Relaxed structures from a DFT study of gaseous SnCpCl3; name: trichloro(cyclopentadienyl)tin

They can include metastable forms and fragments. An ion may have rearranged or come apart. Learned potentials proposed many of the starting structures.

The neutral form of SnCpCl3 (5 C, 3 Cl, 5 H and 1 Sn atoms, singlet), relaxed in ωB97X-D3(BJ):
14
pbc="F F F"
Sn -0.382 -1.809 0.327
C 0.551 0.806 1.026
C -0.746 0.289 0.503
C -0.788 0.737 -0.918
C 0.394 1.346 -1.205
C 1.221 1.388 -0.004
H 0.891 0.684 2.056
H -1.649 0.39 1.121
H -1.623 0.554 -1.597
H 0.69 1.739 -2.18
H 2.224 1.816 0.047
Cl -2.168 -2.878 -0.649
Cl -0.089 -2.772 2.394
Cl 1.473 -2.29 -0.921

The cation of SnCpCl3 (5 C, 3 Cl, 5 H and 1 Sn atoms, charge +1, doublet), relaxed in ωB97X-D3(BJ):
14
pbc="F F F"
Sn 1.092 -1.383 -1.038
C -0.879 -0.411 0.98
C -0.729 -0.237 -0.466
C -0.381 1.178 -0.611
C -0.164 1.738 0.675
C -0.465 0.776 1.638
H -1.238 -1.322 1.469
H -1.466 -0.688 -1.147
H -0.289 1.708 -1.564
H 0.182 2.756 0.866
H -0.397 0.904 2.72
Cl 2.718 -0.549 0.303
Cl 1.422 -0.926 -3.226
Cl 0.594 -3.543 -0.601

The anion of SnCpCl3 (5 C, 3 Cl, 5 H and 1 Sn atoms, charge -1, doublet), relaxed in ωB97X-D3(BJ):
14
pbc="F F F"
Sn -0.046 1.603 0.907
C 0.879 -0.353 -1.128
C -0.499 0.008 -0.848
C -1.044 -1.043 -0.01
C -0.025 -1.94 0.261
C 1.163 -1.514 -0.43
H 1.565 0.235 -1.742
H -1.096 0.702 -1.447
H -2.068 -1.071 0.37
H -0.097 -2.812 0.915
H 2.136 -2.011 -0.384
Cl 0.836 2.596 3.005
Cl -2.352 2.261 1.147
Cl 0.649 3.338 -0.616

The neutral form of SnCpCl2 (5 C, 2 Cl, 5 H and 1 Sn atoms, doublet), relaxed in ωB97X-D3(BJ):
13
pbc="F F F"
Sn -1.527 -0.818 -1.323
C 0.364 -1.132 0.923
C 0.583 -0.748 -0.496
C 0.772 0.709 -0.491
C 0.583 1.15 0.793
C 0.329 0.012 1.664
H 0.228 -2.155 1.277
H 1.14 -1.394 -1.186
H 0.988 1.311 -1.374
H 0.613 2.192 1.119
H 0.136 0.077 2.736
Cl -1.347 0.094 -3.479
Cl -2.862 0.701 -0.163

The cation of SnCpCl2 (5 C, 2 Cl, 5 H and 1 Sn atoms, charge +1, singlet), relaxed in ωB97X-D3(BJ):
13
pbc="F F F"
Sn -1.481 -0.295 -0.867
C -0.248 1.114 0.32
C -0.436 -0.179 1.088
C 0.747 -0.94 0.867
C 1.617 -0.213 0.038
C 1.034 1.019 -0.294
H -0.801 2.036 0.524
H -1.143 -0.308 1.913
H 0.924 -1.943 1.26
H 2.586 -0.567 -0.32
H 1.469 1.781 -0.944
Cl -0.556 -1.435 -2.565
Cl -3.713 -0.073 -1.021

The anion of SnCpCl2 (5 C, 2 Cl, 5 H and 1 Sn atoms, charge -1, singlet), relaxed in ωB97X-D3(BJ):
13
pbc="F F F"
Sn -0.292 1.889 -0.612
C 0.092 -0.933 -0.92
C -1.063 -1.387 -0.28
C -1.035 -0.944 1.079
C 0.136 -0.213 1.285
C 0.843 -0.144 0.028
H 0.368 -1.088 -1.965
H -1.871 -1.957 -0.747
H -1.818 -1.12 1.822
H 0.453 0.275 2.21
H 1.881 0.177 -0.098
Cl 1.171 3.288 0.824
Cl 1.134 2.158 -2.626
